Relaxed structures: Pm-3m ScRh3(100) on Fm-3m BaO(100)

1 cell of ScRh3(100) on 1 of BaO(100), with [001] along [011]; the film is strained by +0.2% and +0.2% in the plane and −0.2% along its normal. The learned potential PET-MAD placed the film on the substrate, for up to three pairs of terminations. DFT then relaxed up to 6 Å on each side of the interface, with the rest of the substrate held and the rest of the film rigid, and the same atoms of each slab alone.

The interface (7 Ba, 7 O, 9 Rh and 3 Sc atoms), relaxed in r2SCAN+rVV10:
26
Lattice="3.9007 0 0 0 3.9007 0 0 0 43.2" pbc="T T F"
Ba 3.9 3.9 7.357
O 1.946 1.942 7.495
O 3.893 0.004 10.029
Ba 1.953 1.954 10.087
Ba 0 0 12.867
O 1.95 1.95 12.867
O 0 0 15.625
Ba 1.95 1.95 15.625
Ba 0 0 18.384
O 1.95 1.95 18.384
Ba 1.952 1.95 21.12
O 0.001 3.9 21.068
Ba 0.005 3.899 23.839
O 1.955 1.948 24.027
Sc 1.955 1.949 26.09
Rh 0.005 3.899 26.5
Rh 0.005 1.949 28.259
Rh 1.956 3.9 28.259
Sc 1.955 1.95 30.183
Rh 0.005 3.9 30.266
Rh 1.956 0.001 32.136
Rh 0.005 1.948 32.137
Rh 0.005 0.001 34.079
Sc 1.957 1.954 34.054
Rh 1.956 0.001 35.899
Rh 0.007 1.945 35.898

The strained slab of Pm-3m ScRh3(100) alone (9 Rh and 3 Sc atoms), relaxed in r2SCAN+rVV10:
12
Lattice="3.9007 0 0 0 3.9007 0 0 0 23.04" pbc="T T F"
Sc 1.957 1.949 6.687
Rh 0.007 3.899 6.862
Rh 0.006 1.948 8.656
Rh 1.957 3.899 8.656
Sc 1.956 1.949 10.58
Rh 0.006 3.899 10.641
Rh 1.957 0 12.525
Rh 0.006 1.947 12.525
Sc 1.958 1.953 14.442
Rh 0.006 0 14.468
Rh 1.957 0 16.288
Rh 0.008 1.944 16.286

The interface (7 Ba, 7 O, 9 Rh and 3 Sc atoms), relaxed in r2SCAN+rVV10:
26
Lattice="3.9007 0 0 0 3.9007 0 0 0 43.2" pbc="T T F"
Ba 3.9 3.9 7.305
O 1.946 1.942 7.443
O 3.893 0.004 9.977
Ba 1.953 1.954 10.035
Ba 0 0 12.815
O 1.95 1.95 12.815
O 0 0 15.573
Ba 1.95 1.95 15.573
Ba 0 0 18.331
O 1.95 1.95 18.331
O 3.898 0.002 21.043
Ba 1.954 1.948 21.088
Ba 0.006 0.005 23.791
O 1.964 1.924 23.879
Rh 1.987 1.871 26.183
Rh 0.036 3.782 26.517
Rh 0.03 1.841 28.267
Sc 1.982 3.799 28.263
Rh 1.984 1.843 30.186
Rh 0.033 3.793 30.187
Rh 0.033 1.843 32.122
Sc 1.983 3.795 32.104
Rh 1.986 1.842 34.045
Rh 0.034 3.791 34.044
Rh 0.036 1.841 35.92
Sc 1.987 3.792 35.947

The strained slab of Pm-3m ScRh3(100) alone (9 Rh and 3 Sc atoms), relaxed in r2SCAN+rVV10:
12
Lattice="3.9007 0 0 0 3.9007 0 0 0 23.04" pbc="T T F"
Rh 1.988 1.833 6.744
Rh 0.037 3.783 6.744
Rh 0.037 1.833 8.638
Sc 1.988 3.783 8.586
Rh 1.987 1.833 10.53
Rh 0.037 3.783 10.53
Sc 1.986 3.785 12.446
Rh 0.037 1.833 12.463
Rh 1.989 1.833 14.386
Rh 0.037 3.781 14.386
Rh 0.04 1.831 16.262
Sc 1.99 3.783 16.289
